Relaxed surfaces of KAlP2 (P212121)

Miller indices refer to the conventional cell with roughly a = 5.2 Å, b = 5.2 Å, c = 14.4 Å. A slab's termination, or an adsorbate's site, needn't be the most stable one. Unless it was free, the lattice is the bulk crystal's, which may come from another functional.

A (001) slab (4 Al, 4 K and 8 P atoms), relaxed in r2SCAN:
16
Lattice="5.2634 0 0 0 5.2657 0 0 0 28.8684" pbc="T T F"
K 1.887 1.329 8.03
P 4.48 0.219 9.482
P 0.788 3.913 9.526
Al 5.227 2.062 10.812
Al 2.657 4.687 10.811
P 1.836 1.276 12.078
P 3.41 2.855 12.13
K 0.768 3.928 13.827
K 3.4 1.338 15.042
P 0.779 2.411 16.739
P 4.467 3.989 16.79
Al 0.025 0.579 18.057
Al 2.595 3.203 18.057
P 3.42 1.353 19.342
P 1.848 5.047 19.387
K 4.518 3.937 20.838
